Relaxed structures from a DFT study of an O vacancy holding one H in amorphous InGaZnO4 (cooled at 270 K/ps)

They can include metastable forms and reference structures, such as a clean host or a free molecule. Learned potentials proposed many of the starting structures, and made any amorphous part.

A periodic cell (24 Ga, 1 H, 24 In, 95 O and 24 Zn atoms, charge +1), relaxed in r2SCAN:
168
Lattice="13.0612 0 0 0 13.0612 0 0 0 13.0612" pbc="T T T"
In 2.145 12.164 0.017
In 3.944 8.781 0.089
Ga 1.253 2.576 0.236
O 2.207 4.229 0.154
O 10.64 0.037 0.499
Ga 6.597 3.819 0.548
O 3.559 10.742 0.522
O 12.537 1.988 0.601
O 9.565 5.914 0.577
In 7.691 7.005 0.643
Ga 11.829 11.681 0.646
O 10.818 10.175 0.718
O 8.599 8.901 0.999
In 11.526 6.276 1.086
O 5.853 8.249 1.119
O 7.635 12.236 1.064
In 6.879 10.236 1.237
O 5.195 4.208 1.657
In 5.746 0.051 1.944
O 7.878 3.64 1.886
Ga 11.51 1.105 1.962
O 1.728 2.661 2.133
In 3.2 4.347 2.135
O 11.682 8.005 2.143
O 2.382 12.576 2.074
H 10.232 2.163 2.151
O 12.475 12.516 2.19
O 11.488 4.639 2.304
Zn 9.718 3.859 2.381
O 3.534 8.413 2.372
O 5.456 11.122 2.525
O 4.428 1.515 2.649
In 10.014 9.332 2.566
In 3.44 10.559 2.646
O 1.547 5.47 2.724
O 1.195 10.075 2.736
Zn 8.548 12.55 2.729
Ga 2.646 1.21 2.771
O 7.105 6.555 2.757
Ga 5.308 7.626 2.813
Zn 6.624 4.676 3.016
In 0.147 3.963 3.216
Ga 12.951 8.876 3.167
O 8.389 10.645 3.162
O 7.085 0.545 3.529
O 4.355 6.17 3.505
O 10.158 0.086 3.569
In 0.909 11.958 3.552
O 12.351 2.057 3.703
In 2.431 7.093 3.816
O 11.632 9.919 4.053
Zn 7.813 7.574 4.199
Zn 4.864 2.495 4.294
O 0.551 7.692 4.346
O 6.055 8.592 4.253
O 1.78 0.775 4.368
O 3.271 3.639 4.371
O 9.367 8.515 4.472
Zn 11.013 11.748 4.533
O 9.6 3.725 4.613
O 2.987 11.348 4.601
O 6.184 3.951 4.741
In 9.824 1.67 4.774
In 7.966 10.415 5.182
O 12.703 12.517 5.199
Ga 6.642 0.457 5.306
Ga 13.034 1.33 5.299
O 12.999 4.547 5.332
In 4.612 5.259 5.437
O 4.893 1.019 5.55
Zn 7.897 3.699 5.658
O 2.536 5.928 5.728
O 3.048 8.447 5.652
Ga 10.897 9.088 5.679
Zn 12.915 6.579 5.768
Zn 11.18 3.99 5.902
O 9.918 10.807 5.905
In 3.027 0.155 5.986
O 8.035 1.614 5.959
In 1.981 3.902 6.088
Ga 5.538 8.584 6.058
Ga 3.024 10.218 6.073
O 11.358 1.87 6.235
O 11.188 7.354 6.192
O 6.897 11.935 6.189
O 7.339 8.967 6.548
O 1.375 1.773 6.626
O 5.481 6.824 6.558
O 4.718 10.083 6.798
Zn 12.943 11.622 6.915
Ga 2.51 7.277 7.022
O 1.853 11.437 6.953
O 4.107 4.07 7.141
O 12.049 9.888 7.084
O 7.682 4.44 7.402
O 0.735 7.279 7.432
O 10.639 4.681 7.627
Zn 5.679 11.498 7.712
Zn 10.189 11.36 7.785
Zn 5.921 3.842 7.896
Zn 10.73 6.691 7.902
O 3.953 12.801 7.94
Zn 7.926 1.308 7.959
O 1.368 4.152 8.124
O 11.787 12.511 8.167
O 6.17 1.961 8.279
Ga 8 8.721 8.253
In 10.952 1.361 8.364
Ga 1.219 2.173 8.529
O 3.477 6.792 8.52
Zn 5.498 6.751 8.521
In 0.237 9.024 8.466
O 9.125 12.972 8.521
Ga 9.069 4.349 8.607
O 9.049 7.272 8.592
O 8.963 10.182 8.749
Ga 4.591 1.282 8.785
Zn 12.504 4.534 8.79
O 2.335 9.35 8.825
O 12.51 2.62 8.852
O 9.251 2.515 8.975
In 3.219 4.66 9.093
In 2.335 11.567 9.054
O 6.428 8.32 9.218
O 3.115 2.428 9.265
O 1.337 0.494 9.428
O 5.385 4.997 9.48
O 11.73 6.103 9.554
O 6.146 11.463 9.586
O 0.41 10.963 9.872
In 8.181 11.697 9.959
Zn 12.639 12.727 10.016
O 8.598 5.04 10.299
In 2.756 7.778 10.278
Zn 8.97 7.03 10.489
O 13.023 8.486 10.477
O 4.841 0.799 10.553
O 2.118 5.742 10.618
O 11.339 0.925 10.74
Zn 2.749 1.092 10.812
Zn 9.326 1.761 10.823
Zn 6.641 4.722 10.853
Ga 11.985 7.108 11.037
Ga 6.231 8.615 11.046
O 2.971 11.866 11.04
O 7.94 0.468 11.279
O 4.587 7.814 11.387
Ga 0.715 9.928 11.412
In 5 11.735 11.401
O 0.336 3.31 11.614
O 10.431 7.905 11.627
Ga 6.243 1.21 11.716
O 7.794 7.949 11.716
O 9.08 10.917 11.682
Ga 11.831 2.301 11.939
Ga 1.118 4.998 11.948
O 6.531 2.954 11.986
O 10.142 3.042 12.004
O 2.116 8.869 11.976
Zn 9.227 4.675 12.215
O 5.993 10.102 12.189
O 12.762 6.151 12.442
Ga 9.634 9.364 12.476
O 2.153 1.127 12.604
O 7.103 5.32 12.642
O 0.265 11.259 12.652
Zn 8.989 12.547 12.786
O 5.379 0.145 12.946

A periodic cell (24 Ga, 1 H, 24 In, 95 O and 24 Zn atoms, charge +1), relaxed in HSE06:
168
Lattice="13.0612 0 0 0 13.0612 0 0 0 13.0612" pbc="T T T"
In 2.148 12.163 0.002
In 3.892 8.761 0.101
Ga 1.257 2.578 0.229
O 2.196 4.236 0.154
O 10.652 0.036 0.499
O 3.513 10.712 0.52
O 12.544 1.993 0.602
Ga 6.593 3.82 0.565
O 9.568 5.942 0.552
In 7.689 7.011 0.634
O 10.817 10.185 0.738
Ga 11.836 11.683 0.655
O 8.586 8.92 0.991
In 11.514 6.282 1.087
O 5.829 8.255 1.104
O 7.641 12.206 1.076
In 6.848 10.231 1.176
O 5.18 4.199 1.663
In 5.747 0.03 1.939
O 7.877 3.658 1.896
Ga 11.526 1.11 1.957
O 1.748 2.653 2.12
In 3.194 4.33 2.126
O 11.675 8.014 2.127
O 2.37 12.573 2.056
H 10.235 2.139 2.18
O 12.465 12.517 2.204
O 11.493 4.651 2.301
Zn 9.72 3.852 2.422
O 3.52 8.408 2.366
O 5.438 11.105 2.473
O 4.434 1.487 2.648
In 10.003 9.326 2.573
In 3.427 10.553 2.635
O 1.564 5.447 2.731
O 7.102 6.575 2.735
Ga 2.652 1.198 2.761
Ga 5.305 7.637 2.805
O 1.186 10.08 2.761
Zn 8.538 12.531 2.752
Zn 6.609 4.701 3.01
In 0.144 3.975 3.217
Ga 12.943 8.873 3.161
O 8.421 10.641 3.21
O 7.066 0.524 3.524
O 4.362 6.187 3.515
In 0.912 11.965 3.543
O 10.143 0.082 3.607
O 12.39 2.066 3.697
In 2.435 7.077 3.813
O 11.63 9.906 4.055
Zn 7.808 7.594 4.185
Zn 4.859 2.494 4.289
O 0.55 7.661 4.301
O 6.051 8.585 4.252
O 1.801 0.755 4.362
O 3.274 3.643 4.378
O 9.386 8.49 4.464
Zn 11.027 11.74 4.536
O 9.603 3.702 4.621
O 3.003 11.342 4.591
O 6.18 3.966 4.735
In 9.819 1.657 4.796
In 7.999 10.421 5.211
O 12.721 12.518 5.195
Ga 6.636 0.445 5.298
Ga 13.046 1.329 5.29
O 13.006 4.547 5.327
In 4.614 5.265 5.434
O 4.893 1.011 5.542
Zn 7.884 3.687 5.657
O 2.543 5.928 5.723
O 3.013 8.451 5.655
Ga 10.91 9.087 5.682
Zn 12.92 6.597 5.763
Zn 11.19 3.981 5.91
O 9.941 10.793 5.925
In 3.039 0.143 5.976
O 8.029 1.6 5.952
In 1.988 3.912 6.082
Ga 5.554 8.586 6.053
Ga 3.03 10.216 6.059
O 11.363 1.864 6.227
O 11.198 7.365 6.211
O 6.903 11.93 6.183
O 7.347 8.971 6.548
O 1.384 1.784 6.604
O 5.464 6.834 6.558
O 4.719 10.071 6.789
Zn 12.953 11.622 6.914
Ga 2.514 7.271 7.018
O 1.875 11.435 6.955
O 4.114 4.095 7.14
O 12.084 9.884 7.087
O 7.687 4.418 7.408
O 0.744 7.283 7.431
O 10.637 4.681 7.633
Zn 5.674 11.493 7.704
Zn 10.19 11.366 7.804
Zn 5.919 3.838 7.913
Zn 10.71 6.687 7.91
O 3.953 12.807 7.934
Zn 7.935 1.312 7.957
O 1.386 4.149 8.114
O 11.791 12.523 8.163
O 6.17 1.954 8.281
Ga 7.989 8.73 8.263
In 10.973 1.369 8.359
Ga 1.237 2.175 8.506
O 3.465 6.795 8.525
Zn 5.484 6.756 8.52
In 0.248 9.014 8.468
O 9.13 12.976 8.542
Ga 9.07 4.34 8.612
O 9.038 7.288 8.601
Ga 4.595 1.278 8.788
O 12.53 2.618 8.828
Zn 12.513 4.536 8.795
O 8.945 10.194 8.752
O 2.321 9.351 8.863
O 9.275 2.509 8.965
In 3.221 4.665 9.088
In 2.332 11.567 9.056
O 6.416 8.329 9.225
O 3.126 2.434 9.254
O 1.357 0.502 9.41
O 5.377 5.001 9.488
O 11.737 6.108 9.561
O 6.161 11.497 9.578
O 0.426 10.984 9.885
In 8.186 11.702 9.969
Zn 12.655 12.747 10.004
O 8.592 5.032 10.298
In 2.752 7.771 10.283
Zn 8.95 7.033 10.495
O 12.963 8.525 10.469
O 4.848 0.811 10.559
O 2.119 5.739 10.619
O 11.358 0.948 10.736
Zn 2.756 1.098 10.804
Zn 9.351 1.749 10.814
Zn 6.631 4.716 10.87
Ga 11.968 7.123 11.038
O 2.991 11.863 11.031
Ga 6.207 8.609 11.053
O 7.948 0.475 11.289
O 4.557 7.835 11.401
Ga 0.705 9.93 11.408
In 5.012 11.747 11.373
O 0.323 3.33 11.629
O 10.411 7.923 11.624
Ga 6.252 1.21 11.723
O 7.748 7.914 11.719
O 9.089 10.919 11.68
Ga 11.829 2.314 11.95
O 6.513 2.95 12.012
O 10.14 3.038 12.011
Ga 1.11 5.012 11.954
O 2.078 8.836 11.974
Zn 9.218 4.667 12.223
O 5.996 10.12 12.159
O 12.751 6.169 12.444
Ga 9.656 9.384 12.492
O 2.137 1.12 12.588
O 7.1 5.313 12.659
O 0.27 11.253 12.663
Zn 8.989 12.541 12.801
O 5.404 0.123 12.94

A periodic cell (24 Ga, 24 In, 96 O and 24 Zn atoms), relaxed in r2SCAN:
168
Lattice="13.0612 0 0 0 13.0612 0 0 0 13.0612" pbc="T T T"
O 2.238 4.281 0.136
Ga 1.31 2.618 0.232
O 9.564 6.065 0.301
O 10.693 0.061 0.412
Ga 6.581 3.959 0.537
In 7.634 7.081 0.53
O 12.585 1.966 0.597
O 10.769 10.174 0.589
O 3.596 10.859 0.588
Ga 11.795 11.66 0.647
O 8.583 8.931 0.872
In 11.486 6.17 1.076
O 5.833 8.446 1.099
O 7.783 12.209 1.235
In 6.978 10.255 1.589
O 5.206 4.077 1.744
O 7.928 3.861 1.807
In 5.744 0.085 1.933
Ga 11.593 1.106 1.935
O 11.85 7.996 1.871
O 2.187 12.646 2.035
O 1.732 2.72 2.119
In 3.209 4.418 2.137
O 11.44 4.492 2.227
O 3.502 8.424 2.4
In 10.083 9.188 2.372
O 12.214 12.398 2.356
Zn 9.679 3.683 2.545
Zn 8.677 0.07 2.642
O 4.35 1.467 2.622
O 9.932 1.633 2.632
O 7.034 6.704 2.618
O 5.433 11.219 2.626
O 1.509 5.496 2.697
Ga 5.25 7.627 2.727
O 1.201 10.072 2.74
In 3.434 10.533 2.66
Ga 2.574 1.23 2.768
Zn 6.683 4.833 2.994
Ga 12.982 8.824 3.068
In 0.147 3.971 3.2
O 8.262 10.095 3.3
O 4.314 6.139 3.418
O 6.996 0.766 3.491
In 0.872 11.943 3.546
O 12.437 2.013 3.631
In 2.416 7.131 3.789
O 11.589 9.798 3.914
O 9.643 7.883 4.022
Zn 7.779 8.045 3.98
Zn 4.899 2.582 4.13
O 5.91 8.611 4.17
O 3.271 3.67 4.345
O 0.497 7.643 4.291
O 1.749 0.774 4.377
O 9.449 12.582 4.397
O 2.97 11.393 4.57
Zn 11.054 11.571 4.59
O 9.642 3.709 4.653
O 6.213 4.038 4.689
In 9.809 1.569 4.802
In 8.108 10.905 5.219
O 12.68 12.481 5.202
Ga 6.595 0.668 5.288
Ga 13.052 1.314 5.27
O 13.026 4.518 5.317
Ga 10.696 8.731 5.323
In 4.633 5.318 5.389
O 4.842 1.187 5.529
Zn 7.93 3.793 5.628
O 2.93 8.514 5.635
O 2.545 5.963 5.695
Zn 13.006 6.551 5.787
Zn 11.187 3.987 5.884
O 9.992 10.362 5.93
In 3.046 0.227 5.986
O 7.995 1.756 5.96
Ga 5.642 8.675 5.991
Ga 3.052 10.268 6.043
In 2.022 3.915 6.07
O 11.394 1.848 6.188
O 11.283 7.299 6.22
O 6.829 12.159 6.21
O 7.449 9.12 6.342
O 5.459 6.923 6.51
O 1.396 1.784 6.62
O 4.758 10.133 6.739
Zn 13.051 11.636 6.934
Ga 2.547 7.309 6.997
O 1.945 11.519 6.962
O 4.12 4.141 7.111
O 12.18 9.936 7.235
O 7.702 4.519 7.386
O 0.783 7.244 7.468
O 10.668 4.686 7.622
Zn 5.641 11.588 7.679
Zn 10.527 10.968 7.808
Zn 7.936 1.363 7.931
Zn 5.943 3.91 7.857
Zn 10.762 6.698 7.916
O 3.99 12.877 7.956
O 1.376 4.157 8.108
Ga 8.05 8.78 8.07
O 11.833 12.483 8.174
In 10.951 1.314 8.312
O 6.193 2.041 8.259
O 9.17 13.034 8.392
Ga 1.22 2.191 8.511
O 3.491 6.824 8.502
Zn 5.506 6.802 8.467
O 9.034 7.294 8.456
In 0.33 8.994 8.516
Ga 9.081 4.373 8.585
O 9.02 10.187 8.71
Ga 4.63 1.358 8.789
O 12.5 2.608 8.819
Zn 12.495 4.527 8.755
O 2.407 9.4 8.83
O 9.282 2.554 8.97
O 6.461 8.415 9.034
In 3.233 4.702 9.067
In 2.368 11.596 9.079
O 3.135 2.472 9.26
O 1.361 0.523 9.42
O 5.408 5.054 9.437
O 11.752 6.113 9.548
O 6.237 11.599 9.501
In 8.283 11.791 9.828
O 0.475 10.987 9.971
Zn 12.671 12.725 10.005
O 8.616 5.108 10.285
In 2.787 7.799 10.277
Zn 8.985 7.113 10.365
O 0.123 8.43 10.537
O 4.933 0.937 10.571
O 2.13 5.766 10.601
O 11.379 0.914 10.721
Zn 2.775 1.15 10.794
Zn 9.398 1.784 10.798
Zn 6.641 4.845 10.853
Ga 6.253 8.706 10.857
Ga 11.999 7.131 11.028
O 3.062 11.996 11.028
O 8.018 0.516 11.269
O 4.664 7.812 11.257
In 5.117 11.893 11.304
O 10.453 8.046 11.393
Ga 0.754 9.934 11.481
O 0.393 3.293 11.614
O 7.822 8.074 11.577
O 9.052 10.984 11.588
Ga 6.368 1.334 11.709
Ga 11.903 2.262 11.912
Ga 1.131 5.017 11.926
O 10.244 3.049 11.975
O 6.707 3.067 11.982
O 2.252 8.982 11.958
O 5.865 10.13 12.005
Zn 9.435 4.714 12.069
Ga 9.538 9.383 12.318
O 12.718 6.096 12.407
O 2.216 1.18 12.596
O 6.704 5.537 12.643
O 0.296 11.247 12.744
Zn 8.987 12.518 12.787
O 5.577 0.203 12.927
In 4.142 9.004 12.962
In 2.177 12.211 13.048

A periodic cell (24 Ga, 1 H, 24 In, 95 O and 24 Zn atoms, charge -1), relaxed in r2SCAN:
168
Lattice="13.0612 0 0 0 13.0612 0 0 0 13.0612" pbc="T T T"
In 3.945 8.827 0
In 2.223 12.218 0.03
Ga 1.195 2.587 0.218
O 2.138 4.246 0.177
O 9.551 5.916 0.543
O 10.636 13.036 0.469
O 12.488 1.941 0.571
Ga 6.568 3.378 0.633
In 7.579 6.829 0.554
O 3.406 10.665 0.628
O 10.795 10.12 0.671
Ga 11.808 11.627 0.691
O 8.511 8.818 0.865
In 11.509 6.154 1.106
O 5.708 8.212 1.065
O 7.67 12.08 1.118
In 6.797 10.143 1.201
O 5.175 4.208 1.643
Ga 11.471 1.072 1.898
In 5.722 0.008 1.95
O 7.874 3.612 2.027
O 11.754 7.974 1.962
O 1.665 2.634 2.126
O 2.313 12.633 2.094
In 3.188 4.355 2.155
H 10.026 1.858 2.255
O 11.463 4.481 2.276
O 12.261 12.405 2.33
In 9.963 9.168 2.409
Zn 9.677 3.778 2.527
O 3.404 8.351 2.466
O 5.388 11.062 2.488
O 4.42 1.525 2.621
O 6.975 6.607 2.641
In 3.369 10.48 2.708
Ga 2.651 1.241 2.811
O 1.463 5.381 2.787
Ga 5.163 7.568 2.757
O 1.112 10.133 2.765
Zn 8.484 12.348 2.795
Zn 6.582 4.734 2.959
Ga 12.907 8.879 3.075
In 0.118 3.776 3.177
O 8.296 10.345 3.257
O 4.267 6.105 3.503
O 7.012 0.395 3.559
O 12.116 1.832 3.616
In 0.885 12.038 3.569
In 2.325 7.006 3.877
Zn 7.65 7.821 4.024
O 11.474 9.782 3.955
O 9.467 7.958 4.101
Zn 4.918 2.53 4.228
O 5.887 8.562 4.197
O 9.716 12.711 4.168
O 0.441 7.687 4.295
O 1.745 0.868 4.399
O 3.31 3.623 4.36
O 9.727 3.65 4.648
O 2.92 11.36 4.614
Zn 11.159 11.596 4.614
O 6.223 3.988 4.725
In 9.94 1.567 4.75
O 12.736 12.556 5.243
Ga 6.62 0.582 5.344
Ga 13.059 1.489 5.32
O 0.12 3.563 5.291
In 7.992 10.746 5.269
In 4.646 5.267 5.44
Ga 10.499 8.821 5.376
O 4.84 1.032 5.471
Zn 7.965 3.704 5.606
O 2.83 8.477 5.731
O 2.519 5.89 5.77
O 8.065 1.675 5.888
Zn 11.28 3.819 6.008
Ga 5.612 8.629 6.031
O 9.958 10.51 5.996
In 3.027 0.207 6.071
In 2.103 3.799 6.123
Zn 13.034 7.998 6.089
Ga 3.013 10.241 6.099
O 11.367 1.748 6.321
O 11.188 7.466 6.293
O 6.903 12.1 6.322
O 7.433 9.036 6.414
O 5.47 6.885 6.539
O 4.758 10.117 6.719
O 1.544 1.665 6.763
O 12.62 9.808 6.927
Zn 0.025 11.676 6.931
O 4.172 4.083 7.138
Ga 2.514 7.215 7.071
O 2.003 11.522 7.059
O 7.758 4.455 7.364
O 10.754 4.713 7.611
O 0.813 7.379 7.718
Zn 5.636 11.548 7.744
Zn 10.247 11.326 7.802
Zn 8.004 1.358 7.888
Zn 6.019 3.823 7.937
O 6.169 1.889 7.965
Zn 10.795 6.705 7.965
O 4.058 12.85 8.043
O 1.44 4.15 8.141
Ga 8.036 8.783 8.181
O 11.859 12.362 8.24
O 9.189 12.978 8.447
In 11.024 1.265 8.512
O 3.523 6.784 8.535
Zn 5.544 6.785 8.498
O 9.059 7.323 8.523
Ga 1.315 2.163 8.595
Ga 9.155 4.351 8.56
In 0.396 9.223 8.694
O 12.587 2.602 8.833
Zn 12.585 4.531 8.794
O 8.971 10.228 8.753
Ga 4.733 1.341 8.88
O 9.347 2.519 8.876
O 2.509 9.431 8.976
In 3.297 4.665 9.105
O 6.438 8.414 9.121
In 2.517 11.622 9.165
O 3.21 2.481 9.317
O 5.451 5.065 9.432
O 1.466 0.507 9.525
O 11.81 6.114 9.567
O 6.216 11.48 9.571
O 0.598 10.987 10.039
In 8.241 11.8 9.956
Zn 12.801 12.701 10.093
O 8.757 5.065 10.247
In 2.771 7.743 10.279
Zn 8.92 7.011 10.417
O 2.123 5.721 10.622
O 12.868 8.619 10.613
O 11.482 0.833 10.708
O 4.912 0.928 10.66
O 6.984 2.774 10.688
Zn 8.807 2.098 10.763
Zn 6.753 4.671 10.782
Zn 2.893 1.151 10.884
Ga 6.194 8.626 10.964
Ga 11.931 7.124 11.059
O 3.139 11.891 11.143
O 4.576 7.802 11.323
O 7.91 0.392 11.38
In 5.214 11.9 11.382
O 0.268 3.314 11.635
O 7.583 7.674 11.643
O 10.327 7.892 11.554
Ga 0.731 9.91 11.59
O 9.037 10.88 11.662
Ga 6.294 1.556 11.947
Ga 11.764 2.23 11.883
Ga 1.079 4.999 11.933
O 10.086 2.954 11.956
O 2.075 8.744 12.026
O 5.921 10.074 12.159
Zn 9.187 4.583 12.264
O 12.723 6.144 12.438
Ga 9.627 9.356 12.431
O 2.152 1.17 12.618
O 7.159 4.937 12.675
O 0.303 11.266 12.779
Zn 8.947 12.552 12.782
O 5.396 0.157 12.987

A periodic cell (24 Ga, 1 H, 24 In, 95 O and 24 Zn atoms, charge -1), relaxed in HSE06:
168
Lattice="13.0612 0 0 0 13.0612 0 0 0 13.0612" pbc="T T T"
In 2.207 12.217 0.033
Ga 1.197 2.59 0.218
O 2.127 4.252 0.188
O 9.56 5.938 0.513
In 7.589 6.827 0.549
O 10.639 13.031 0.472
O 12.492 1.951 0.567
Ga 6.57 3.383 0.631
O 3.334 10.64 0.648
O 10.778 10.129 0.684
Ga 11.81 11.627 0.685
O 8.497 8.823 0.883
In 11.501 6.17 1.104
O 5.662 8.237 1.075
O 7.658 12.051 1.121
In 6.779 10.138 1.192
O 5.155 4.182 1.638
Ga 11.485 1.071 1.897
In 5.711 13.052 1.945
O 7.879 3.639 2.014
O 11.741 7.98 1.972
O 1.678 2.64 2.125
O 2.304 12.638 2.088
H 10.049 1.893 2.226
In 3.186 4.357 2.16
O 11.474 4.516 2.287
O 12.297 12.42 2.298
In 9.956 9.181 2.416
Zn 9.693 3.754 2.534
O 5.362 11.053 2.454
O 4.419 1.493 2.639
O 6.958 6.606 2.604
O 3.391 8.363 2.581
In 3.349 10.468 2.717
Ga 2.647 1.238 2.807
O 1.479 5.374 2.805
Ga 5.14 7.586 2.771
O 1.092 10.139 2.789
Zn 8.466 12.344 2.806
Zn 6.556 4.73 2.943
Ga 12.897 8.878 3.086
In 0.123 3.784 3.171
O 8.313 10.365 3.282
O 4.275 6.098 3.505
O 6.991 0.371 3.558
O 12.149 1.85 3.596
In 0.885 12.045 3.56
In 2.321 6.999 3.897
Zn 7.654 7.753 4.006
O 11.463 9.786 3.958
O 9.807 12.785 4.045
O 9.459 7.978 4.102
Zn 4.905 2.516 4.241
O 5.917 8.544 4.208
O 0.441 7.691 4.299
O 1.752 0.858 4.397
O 3.311 3.623 4.369
O 2.927 11.356 4.618
Zn 11.148 11.606 4.61
O 9.723 3.635 4.656
O 6.216 3.991 4.718
In 9.936 1.57 4.776
O 12.743 12.556 5.231
Ga 6.613 0.551 5.341
Ga 0.003 1.492 5.296
O 0.131 3.564 5.282
In 7.958 10.685 5.277
In 4.639 5.259 5.433
Ga 10.488 8.842 5.372
O 4.841 1.015 5.486
Zn 7.95 3.687 5.603
O 2.521 5.889 5.772
O 2.809 8.48 5.761
O 8.057 1.648 5.883
Zn 11.289 3.818 6.006
Ga 5.615 8.609 6.035
O 9.939 10.538 5.98
In 3.026 0.2 6.07
In 2.104 3.801 6.119
Zn 13.028 8.015 6.094
Ga 3.022 10.24 6.1
O 11.376 1.75 6.31
O 11.177 7.505 6.303
O 6.902 12.068 6.306
O 7.434 9.008 6.433
O 5.457 6.872 6.537
O 4.766 10.1 6.715
O 1.563 1.667 6.751
Zn 0.033 11.684 6.926
O 12.628 9.82 6.952
O 4.17 4.092 7.131
Ga 2.506 7.206 7.077
O 2.018 11.523 7.064
O 7.762 4.431 7.368
O 10.754 4.714 7.611
O 0.811 7.385 7.718
Zn 5.636 11.538 7.747
Zn 10.233 11.345 7.8
Zn 8.006 1.368 7.894
Zn 6.011 3.815 7.938
O 6.163 1.882 7.981
Zn 10.794 6.704 7.962
O 1.452 4.147 8.132
O 4.059 12.84 8.053
Ga 8.043 8.781 8.196
O 11.855 12.383 8.227
In 11.035 1.274 8.517
O 3.511 6.775 8.539
Zn 5.531 6.777 8.498
O 9.071 7.335 8.542
O 9.187 12.986 8.469
Ga 1.328 2.16 8.578
Ga 9.157 4.346 8.561
In 0.417 9.223 8.695
O 8.957 10.242 8.747
O 12.603 2.598 8.812
Zn 12.593 4.53 8.797
Ga 4.728 1.332 8.886
O 9.364 2.518 8.873
O 2.511 9.431 9.002
In 3.295 4.66 9.098
O 6.448 8.401 9.126
In 2.517 11.621 9.172
O 3.212 2.482 9.312
O 5.438 5.055 9.433
O 1.481 0.507 9.515
O 11.813 6.114 9.575
O 6.226 11.49 9.582
O 0.604 10.989 10.032
In 8.246 11.803 9.965
Zn 12.81 12.71 10.072
O 8.75 5.068 10.24
In 2.775 7.727 10.279
Zn 8.932 7.012 10.433
O 2.129 5.713 10.627
O 12.879 8.622 10.605
O 4.907 0.935 10.668
O 11.502 0.853 10.701
O 6.999 2.761 10.689
Zn 8.821 2.088 10.767
Zn 6.747 4.65 10.782
Zn 2.89 1.156 10.886
Ga 6.2 8.619 10.957
Ga 11.939 7.134 11.057
O 3.143 11.88 11.15
O 4.584 7.798 11.303
O 7.92 0.385 11.386
In 5.214 11.918 11.369
O 0.266 3.33 11.643
O 10.34 7.912 11.554
Ga 0.748 9.909 11.575
O 7.594 7.7 11.658
O 9.021 10.865 11.662
Ga 11.769 2.24 11.886
Ga 1.08 5.008 11.943
Ga 6.308 1.554 11.954
O 10.096 2.964 11.951
O 2.094 8.748 12.004
O 5.877 10.07 12.147
Zn 9.178 4.583 12.258
O 12.723 6.157 12.444
Ga 9.62 9.355 12.444
O 2.137 1.163 12.616
O 7.149 4.952 12.674
O 0.3 11.255 12.767
Zn 8.942 12.533 12.796
O 5.412 0.141 12.983
In 3.979 8.886 12.992
